Relaxed surfaces of HgCd3 (Pm-3m)

Miller indices refer to the conventional cell with roughly a = 4.5 Å. A slab's termination, or an adsorbate's site, needn't be the most stable one. Unless it was free, the lattice is the bulk crystal's, which may come from another functional.

A (111) slab (18 Cd and 6 Hg atoms), relaxed in r2SCAN:
24
Lattice="6.2938 0 0 3.1469 5.4506 0 0 0 27.2271" pbc="T T F"
Hg 6.294 3.634 6.861
Cd 1.567 0.905 7.001
Cd 4.727 0.905 7.001
Cd 3.147 3.642 7.001
Hg 3.147 1.817 9.672
Cd 6.294 1.83 9.703
Cd 4.732 4.535 9.703
Cd 7.856 4.535 9.703
Hg 0 0 12.301
Cd 4.724 2.727 12.341
Cd 7.864 2.727 12.341
Cd 6.294 5.447 12.341
Cd 1.57 0.906 14.886
Cd 4.724 0.906 14.886
Cd 3.147 3.638 14.886
Hg 6.294 3.634 14.926
Cd 6.294 1.803 17.524
Cd 4.709 4.549 17.524
Cd 7.879 4.549 17.524
Hg 3.147 1.817 17.555
Cd 4.727 2.729 20.226
Cd 7.86 2.729 20.226
Cd 6.294 5.443 20.226
Hg 0 0 20.366

A (110) slab (30 Cd and 10 Hg atoms), relaxed in r2SCAN:
40
Lattice="6.2938 0 0 0 8.9007 0 0 0 30.1145" pbc="T T F"
Cd 1.593 6.676 7.455
Cd 4.701 6.676 7.455
Hg 0 4.478 8.666
Hg 0 8.873 8.666
Cd 3.147 4.511 8.764
Cd 3.147 8.84 8.764
Cd 1.566 2.225 9.908
Cd 4.728 2.225 9.908
Cd 1.545 6.676 10.623
Cd 4.749 6.676 10.623
Hg 3.147 0.043 11.91
Cd 0 0.06 11.909
Cd 0 4.391 11.909
Hg 3.147 4.407 11.91
Cd 1.574 2.225 13.309
Cd 4.72 2.225 13.309
Cd 1.576 6.676 13.664
Cd 4.718 6.676 13.664
Hg 0 0 15.057
Cd 3.147 0 15.057
Hg 0 4.45 15.057
Cd 3.147 4.45 15.057
Cd 1.576 2.225 16.451
Cd 4.718 2.225 16.451
Cd 1.574 6.676 16.805
Cd 4.72 6.676 16.805
Cd 0 4.51 18.206
Hg 3.147 4.493 18.205
Cd 0 8.841 18.206
Hg 3.147 8.858 18.205
Cd 1.545 2.225 19.492
Cd 4.749 2.225 19.492
Cd 1.566 6.676 20.207
Cd 4.728 6.676 20.207
Hg 0 0.028 21.448
Cd 3.147 0.06 21.35
Hg 0 4.423 21.448
Cd 3.147 4.39 21.35
Cd 1.593 2.225 22.659
Cd 4.701 2.225 22.659

A (221) slab (21 Cd and 7 Hg atoms), relaxed in r2SCAN with the first 12 atoms held:
28
Lattice="6.2938 0 0 3.1469 9.4407 0 0 0 24.0225" pbc="T T F"
Hg 3.147 7.343 10.157
Cd 6.294 7.343 10.157
Cd 1.573 4.72 10.899
Cd 4.72 4.72 10.899
Cd 3.147 2.098 11.64
Hg 6.294 2.098 11.64
Cd 4.72 8.916 12.382
Cd 7.867 8.916 12.382
Cd 3.147 6.294 13.124
Hg 6.294 6.294 13.124
Cd 1.573 3.671 13.866
Cd 4.72 3.671 13.866
Cd 3.147 7.61 7.132
Hg 6.294 7.649 7.098
Cd 4.725 5.172 7.802
Cd 7.862 5.172 7.802
Hg 3.147 2.775 8.611
Cd 1.566 0.262 8.706
Cd 4.728 0.262 8.706
Cd 6.294 2.812 8.724
Cd 6.294 1.175 14.872
Cd 4.681 8.063 15.343
Cd 7.906 8.063 15.343
Hg 3.147 0.913 16.161
Hg 3.147 5.613 16.25
Cd 6.294 5.683 16.188
Cd 1.485 3.173 16.81
Cd 4.809 3.173 16.81
